Relaxed structures: R-3m CsICl2(11-20) on P-3m1 Ge2As2Te5(0001)

2 cells of CsICl2(11-20) on 6 of Ge2As2Te5(0001), with [2-201] along [11-20]; the film is strained by +0.7% and −1.1% in the plane and +0.5% along its normal. The learned potential PET-MAD placed the film on the substrate, for up to three pairs of terminations. DFT then relaxed up to 6 Å on each side of the interface, with the rest of the substrate held and the rest of the film rigid, and the same atoms of each slab alone.

The interface (24 As, 24 Cl, 12 Cs, 24 Ge, 12 I and 60 Te atoms), relaxed in r2SCAN+rVV10:
156
Lattice="-8.222 0 0 2.0555 -10.6807 0 0 0 64" pbc="T T F"
Te -4.11 -9.494 7.018
Te 0.001 -9.494 7.018
Te -6.165 -5.933 7.018
Te -2.054 -5.933 7.018
Te -4.11 -2.373 7.018
Te 0.001 -2.373 7.018
As -6.166 -10.679 8.582
As -2.055 -10.679 8.582
As -4.11 -7.119 8.582
As 0.001 -7.119 8.582
As -6.166 -3.559 8.582
As -2.055 -3.559 8.582
Te -6.162 -8.306 10.408
Te -2.051 -8.306 10.408
Te -4.107 -4.746 10.408
Te 0.004 -4.746 10.408
Te -6.162 -1.185 10.408
Te -2.051 -1.185 10.408
Ge -4.111 -9.494 12.106
Ge 0 -9.494 12.106
Ge -6.167 -5.934 12.106
Ge -2.055 -5.934 12.106
Ge -4.111 -2.373 12.106
Ge 0 -2.373 12.106
Te -4.111 -7.12 13.88
Te 0 -7.12 13.88
Te -6.167 -3.56 13.88
Te -2.055 -3.56 13.88
Te -4.111 0 13.88
Te 0 0 13.88
Ge -6.167 -8.307 15.653
Ge -2.055 -8.307 15.653
Ge -4.111 -4.747 15.653
Ge 0 -4.747 15.653
Ge -6.167 -1.187 15.653
Ge -2.055 -1.187 15.653
Te -4.111 -9.494 17.355
Te 0 -9.494 17.355
Te -6.167 -5.934 17.355
Te -2.055 -5.934 17.355
Te -4.111 -2.373 17.355
Te 0 -2.373 17.355
As -4.111 -7.12 19.221
As 0 -7.12 19.221
As -6.167 -3.56 19.221
As -2.055 -3.56 19.221
As -4.111 0 19.221
As 0 0 19.221
Te -6.167 -8.307 20.755
Te -2.055 -8.307 20.755
Te -4.111 -4.747 20.755
Te 0 -4.747 20.755
Te -6.167 -1.187 20.755
Te -2.055 -1.187 20.755
Te -4.111 -9.494 23.89
Te 0 -9.494 23.89
Te -6.167 -5.934 23.89
Te -2.055 -5.934 23.89
Te -4.111 -2.373 23.89
Te 0 -2.373 23.89
As -4.111 -7.12 25.424
As 0 -7.12 25.424
As -6.167 -3.56 25.424
As -2.055 -3.56 25.424
As -4.111 0 25.424
As 0 0 25.424
Te -6.167 -8.307 27.29
Te -2.055 -8.307 27.29
Te -4.111 -4.747 27.29
Te 0 -4.747 27.29
Te -6.167 -1.187 27.29
Te -2.055 -1.187 27.29
Ge -4.111 -9.494 28.991
Ge 0 -9.494 28.991
Ge -6.167 -5.934 28.991
Ge -2.055 -5.934 28.991
Ge -4.111 -2.373 28.991
Ge 0 -2.373 28.991
Te -4.111 -7.12 30.765
Te 0 -7.12 30.765
Te -6.167 -3.56 30.765
Te -2.055 -3.56 30.765
Te -4.111 0 30.765
Te 0 0 30.765
Ge -6.167 -8.307 32.538
Ge -2.055 -8.307 32.538
Ge -4.111 -4.747 32.538
Ge 0 -4.747 32.538
Ge -6.167 -1.187 32.538
Ge -2.055 -1.187 32.538
Te -0.007 -9.523 34.249
Te -4.095 -9.52 34.255
Te -6.172 -5.965 34.256
Te -2.064 -5.96 34.25
Te -4.093 -2.408 34.256
Te 0.007 -2.396 34.255
As -2.074 -10.575 36.063
As 0.047 -7.104 36.126
As -4.068 -7.049 36.115
As -6.178 -3.551 36.123
As -2.097 -3.505 36.086
As -0.009 -0.032 36.115
Te -6.195 -1.206 37.637
Te -2.033 -1.215 37.636
Te -6.177 -8.33 37.651
Te -2.06 -8.33 37.651
Te 0.036 -4.784 37.655
Te -4.098 -4.738 37.657
Cl -0.725 -9.798 41.048
Cl -5.533 -3.443 41.038
I -4.152 -1.283 41.045
Cl -4.441 -8.826 41.082
I -3.138 -6.623 41.069
Cl -1.827 -4.423 41.071
Cs 0.975 -6.622 41.249
Cs -0.043 -1.28 41.248
Cs -2.614 -9.298 44.185
Cs -3.653 -3.949 44.183
I 1.491 -9.294 44.256
Cl -5.442 -7.087 44.256
Cl -0.828 -6.158 44.253
I 0.463 -3.952 44.253
Cl -6.468 -1.745 44.255
Cl -1.853 -0.821 44.256
Cl -0.821 -9.75 47.355
Cl -4.419 -8.838 47.356
I -3.134 -6.624 47.353
Cs 0.977 -6.625 47.355
Cl -1.849 -4.41 47.355
Cl -5.446 -3.498 47.356
I -4.162 -1.284 47.353
Cs -0.051 -1.284 47.355
Cs -2.62 -9.295 50.489
I 1.491 -9.294 50.486
Cl -5.446 -7.08 50.489
Cl -0.821 -6.168 50.49
Cs -3.648 -3.955 50.489
I 0.463 -3.954 50.486
Cl -6.474 -1.739 50.489
Cl -1.849 -0.828 50.49
Cl -0.808 -9.754 53.608
Cl -4.437 -8.825 53.614
I -3.139 -6.622 53.61
Cl -1.836 -4.414 53.608
Cl -5.464 -3.485 53.614
I -4.167 -1.282 53.61
Cs 0.969 -6.624 53.702
Cs -0.059 -1.284 53.702
Cs -2.619 -9.289 56.599
Cs -3.647 -3.949 56.599
I 1.487 -9.283 56.944
Cl -5.345 -7.126 56.895
Cl -0.923 -6.099 56.911
I 0.459 -3.943 56.944
Cl -6.373 -1.785 56.895
Cl -1.951 -0.759 56.911

The strained slab of R-3m CsICl2(11-20) alone (24 Cl, 12 Cs and 12 I atoms), relaxed in r2SCAN+rVV10:
48
Lattice="-8.222 0 0 2.0555 -10.6807 0 0 0 30.24" pbc="T T F"
Cl -0.735 -9.804 7.14
Cl -4.519 -8.776 7.124
I -3.14 -6.617 7.093
Cl -5.551 -3.447 7.129
I -4.17 -1.286 7.092
Cl -1.755 -4.455 7.152
Cs 0.968 -6.627 7.446
Cs -0.057 -1.279 7.449
Cs -2.617 -9.297 10.341
Cs -3.65 -3.958 10.307
I 1.488 -9.298 10.431
Cl -5.428 -7.098 10.428
Cl -0.844 -6.156 10.424
I 0.46 -3.958 10.428
Cl -6.457 -1.756 10.425
Cl -1.874 -0.816 10.429
Cl -0.82 -9.76 13.559
Cl -4.417 -8.848 13.56
I -3.132 -6.634 13.556
Cs 0.979 -6.634 13.558
Cl -1.847 -4.419 13.559
Cl -5.444 -3.507 13.56
I -4.16 -1.294 13.556
Cs -0.049 -1.294 13.558
Cs -2.618 -9.305 16.692
I 1.493 -9.304 16.69
Cl -5.444 -7.09 16.693
Cl -0.82 -6.178 16.693
Cs -3.646 -3.964 16.692
I 0.465 -3.964 16.69
Cl -6.472 -1.749 16.693
Cl -1.847 -0.837 16.693
Cl -0.807 -9.764 19.811
Cl -4.435 -8.835 19.817
I -3.138 -6.632 19.814
Cl -1.834 -4.423 19.811
Cl -5.463 -3.494 19.817
I -4.165 -1.291 19.814
Cs 0.971 -6.634 19.905
Cs -0.057 -1.294 19.905
Cs -2.618 -9.299 22.802
Cs -3.645 -3.959 22.802
I 1.489 -9.293 23.148
Cl -5.343 -7.135 23.098
Cl -0.921 -6.109 23.114
I 0.461 -3.953 23.148
Cl -6.371 -1.795 23.098
Cl -1.949 -0.768 23.114
